Relaxed surfaces of Ru2SiB2 (Cmmm)

Miller indices refer to the conventional cell with roughly a = 3.0 Å, b = 11.0 Å, c = 3.0 Å. A slab's termination, or an adsorbate's site, needn't be the most stable one. Unless it was free, the lattice is the bulk crystal's, which may come from another functional.

A (061) slab (28 B, 28 Ru and 14 Si atoms), relaxed in r2SCAN with the first 28 atoms held:
70
Lattice="5.854 0 0 -1.4635 10.4389 0 0 0 26.1539" pbc="T T F"
B 0 0.573 11.035
B 2.927 0.573 11.035
Ru 1.464 2.282 11.075
Ru 4.391 2.282 11.075
Ru 1.464 8.747 11.726
Ru 4.391 8.747 11.726
B 1.464 0.017 11.767
B 4.391 0.017 11.767
Si 0 6.617 12.239
Si 2.927 6.617 12.239
B 0 2.779 12.711
B 2.927 2.779 12.711
Ru 1.464 4.488 12.752
Ru 4.391 4.488 12.752
Ru 0 0.513 13.402
Ru 2.927 0.513 13.402
B 1.464 2.223 13.443
B 4.391 2.223 13.443
Si 0 8.823 13.915
Si 2.927 8.823 13.915
B 0 4.984 14.387
B 2.927 4.984 14.387
Ru 1.464 6.693 14.428
Ru 4.391 6.693 14.428
Ru 0 2.719 15.079
Ru 2.927 2.719 15.079
B 1.464 4.428 15.119
B 4.391 4.428 15.119
Si 4.389 9.703 7.345
B 1.463 6.172 7.841
B 0.021 5.411 7.904
Si -0.013 1.612 8.043
B 2.906 5.382 7.958
B 4.394 6.13 8.003
Ru -0.069 7.739 8.1
Ru 2.995 7.728 8.101
Ru 1.471 3.943 8.596
Ru 4.392 3.969 8.592
Si 2.93 1.89 8.799
B 1.461 8.623 9.393
B 4.391 8.727 9.428
Ru 1.446 0.003 9.473
Ru 4.406 0.001 9.472
B -0.004 8.036 10.199
B 2.931 8.032 10.199
Ru 1.466 6.281 10.401
Ru 4.395 6.27 10.417
Si 0.01 4.245 10.481
Si 2.921 4.261 10.499
Si 1.469 0.74 15.655
Si 4.381 0.756 15.673
Ru 4.386 9.17 15.737
Ru 1.461 9.16 15.753
B -0.004 7.408 15.955
B 2.931 7.404 15.954
Ru -0.016 5 16.682
Ru 2.945 4.998 16.681
B 4.39 6.713 16.726
B 1.466 6.817 16.761
Si 1.461 3.111 17.355
Ru -0.002 1.033 17.562
Ru 2.92 1.058 17.558
Si 4.403 3.389 18.111
Ru -0.068 7.712 18.053
Ru 2.996 7.701 18.054
B 4.387 9.31 18.151
B 0.021 10.058 18.196
B 1.464 9.268 18.313
B 2.906 10.03 18.25
Si 4.392 5.738 18.809
